Relaxed crystal structures

Ni5InTe2 (I4/mmm), relaxed in r2SCAN:
{"group": "I4/mmm", "cell": {"a": 3.736, "c": 20.258}, "sites": [["In", "2a", 0, 0, 0], ["Ni", "2b", 0, 0, 0.5], ["Ni", "8g", 0, 0.5, 0.0901], ["Te", "4e", 0, 0, 0.3297]]}

Ni5InBi2 (I4/mmm), relaxed in r2SCAN:
{"group": "I4/mmm", "cell": {"a": 3.641, "c": 21.374}, "sites": [["In", "2a", 0, 0, 0], ["Ni", "2b", 0, 0, 0.5], ["Ni", "8g", 0, 0.5, 0.0878], ["Bi", "4e", 0, 0, 0.3245]]}

Ni12In2AlTe2 (I4mm), relaxed in r2SCAN:
{"group": "I4mm", "cell": {"a": 3.707, "c": 33.494}, "sites": [["Al", "2a", 0, 0, -0.0003], ["Ni", "2a", 0, 0, 0.4998], ["Ni", "4b", 0, 0.5, 0.0482], ["Ni", "4b", 0, 0.5, 0.9513], ["In", "2a", 0, 0, 0.1043], ["In", "2a", 0, 0, 0.8957], ["Ni", "2a", 0, 0, 0.6029], ["Ni", "2a", 0, 0, 0.396], ["Ni", "4b", 0, 0.5, 0.1596], ["Ni", "4b", 0, 0.5, 0.8405], ["Ni", "2a", 0, 0, 0.2176], ["Te", "2a", 0, 0, 0.2925], ["Te", "2a", 0, 0, 0.7115]]}

Ni12In2AlTe2 (I4mm), relaxed in PBEsol:
{"group": "I4mm", "cell": {"a": 3.694, "c": 33.147}, "sites": [["Al", "2a", 0, 0, 0], ["Ni", "2a", 0, 0, 0.5], ["Ni", "4b", 0, 0.5, 0.049], ["Ni", "4b", 0, 0.5, 0.951], ["In", "2a", 0, 0, 0.1051], ["In", "2a", 0, 0, 0.8953], ["Ni", "2a", 0, 0, 0.6038], ["Ni", "2a", 0, 0, 0.3957], ["Ni", "4b", 0, 0.5, 0.1605], ["Ni", "4b", 0, 0.5, 0.8397], ["Ni", "2a", 0, 0, 0.2166], ["Te", "2a", 0, 0, 0.2913], ["Te", "2a", 0, 0, 0.7126]]}

Ni11CuIn2AlTe2 (I4mm), relaxed in r2SCAN:
{"group": "I4mm", "cell": {"a": 3.757, "c": 33.184}, "sites": [["Al", "2a", 0, 0, -0.0002], ["Ni", "2a", 0, 0, 0.4999], ["Ni", "4b", 0, 0.5, 0.0478], ["Ni", "4b", 0, 0.5, 0.952], ["In", "2a", 0, 0, 0.1032], ["In", "2a", 0, 0, 0.8966], ["Ni", "2a", 0, 0, 0.6026], ["Ni", "2a", 0, 0, 0.3972], ["Ni", "4b", 0, 0.5, 0.1582], ["Ni", "4b", 0, 0.5, 0.842], ["Cu", "2a", 0, 0, 0.2125], ["Te", "2a", 0, 0, 0.2941], ["Te", "2a", 0, 0, 0.7096]]}

TaNi12In2Te2 (I4mm), relaxed in r2SCAN:
{"group": "I4mm", "cell": {"a": 3.712, "c": 33.896}, "sites": [["Ta", "2a", 0, 0, 0.0001], ["Ni", "2a", 0, 0, 0.4998], ["Ni", "4b", 0, 0.5, 0.051], ["Ni", "4b", 0, 0.5, 0.9488], ["In", "2a", 0, 0, 0.1072], ["In", "2a", 0, 0, 0.8933], ["Ni", "2a", 0, 0, 0.6051], ["Ni", "2a", 0, 0, 0.3943], ["Ni", "4b", 0, 0.5, 0.161], ["Ni", "4b", 0, 0.5, 0.8394], ["Ni", "2a", 0, 0, 0.218], ["Te", "2a", 0, 0, 0.2918], ["Te", "2a", 0, 0, 0.7116]]}

Ta2Ni23CuIn4Te4 (Amm2), relaxed in r2SCAN:
{"group": "Amm2", "cell": {"a": 5.283, "b": 5.281, "c": 33.744}, "sites": [["Ta", "2a", 0, 0, 0.0003], ["Ta", "2b", 0.5, 0, 0.4999], ["Ni", "2a", 0, 0, 0.4999], ["Ni", "2b", 0.5, 0, -0.0001], ["Ni", "8f", 0.251, 0.2511, 0.0509], ["Ni", "8f", 0.2497, 0.2498, 0.949], ["In", "2a", 0, 0, 0.1061], ["In", "2b", 0.5, 0, 0.6071], ["In", "2a", 0, 0, 0.8936], ["In", "2b", 0.5, 0, 0.3936], ["Ni", "2a", 0, 0, 0.605], ["Ni", "2b", 0.5, 0, 0.105], ["Ni", "2a", 0, 0, 0.3947], ["Ni", "2b", 0.5, 0, 0.8948], ["Ni", "8f", 0.2472, 0.2474, 0.1603], ["Ni", "8f", 0.2496, 0.2506, 0.84], ["Ni", "2a", 0, 0, 0.218], ["Cu", "2b", 0.5, 0, 0.7131], ["Te", "2a", 0, 0, 0.2922], ["Te", "2b", 0.5, 0, 0.7927], ["Te", "2a", 0, 0, 0.7111], ["Te", "2b", 0.5, 0, 0.2111]]}

Ta5Ni35CuIn5Te4 (Amm2), relaxed in r2SCAN:
{"group": "Amm2", "cell": {"a": 5.231, "b": 5.232, "c": 48.533}, "sites": [["Ta", "2a", 0, 0, 0.5], ["In", "2b", 0.5, 0, -0.0001], ["Ni", "2a", 0, 0, -0.0001], ["Ni", "2b", 0.5, 0, 0.5], ["Ni", "8f", 0.2475, 0.2519, 0.0379], ["Ni", "8f", 0.2476, 0.2526, 0.9619], ["Ta", "2a", 0, 0, 0.0741], ["Ta", "2b", 0.5, 0, 0.5738], ["Ta", "2a", 0, 0, 0.926], ["Ta", "2b", 0.5, 0, 0.426], ["Ni", "2a", 0, 0, 0.5745], ["Ni", "2b", 0.5, 0, 0.075], ["Ni", "2a", 0, 0, 0.4251], ["Ni", "2b", 0.5, 0, 0.9248], ["Ni", "8f", 0.251, 0.2514, 0.11], ["Ni", "8f", 0.25, 0.2502, 0.8898], ["In", "2a", 0, 0, 0.1487], ["In", "2b", 0.5, 0, 0.6495], ["In", "2a", 0, 0, 0.8508], ["In", "2b", 0.5, 0, 0.3508], ["Ni", "2a", 0, 0, 0.6479], ["Ni", "2b", 0.5, 0, 0.148], ["Ni", "2a", 0, 0, 0.3517], ["Ni", "2b", 0.5, 0, 0.8517], ["Ni", "8f", 0.2472, 0.2469, 0.1868], ["Ni", "8f", 0.2493, 0.2506, 0.8131], ["Ni", "2a", 0, 0, 0.2278], ["Cu", "2b", 0.5, 0, 0.7241], ["Te", "2a", 0, 0, 0.2795], ["Te", "2b", 0.5, 0, 0.7799], ["Te", "2a", 0, 0, 0.7225], ["Te", "2b", 0.5, 0, 0.2226]]}
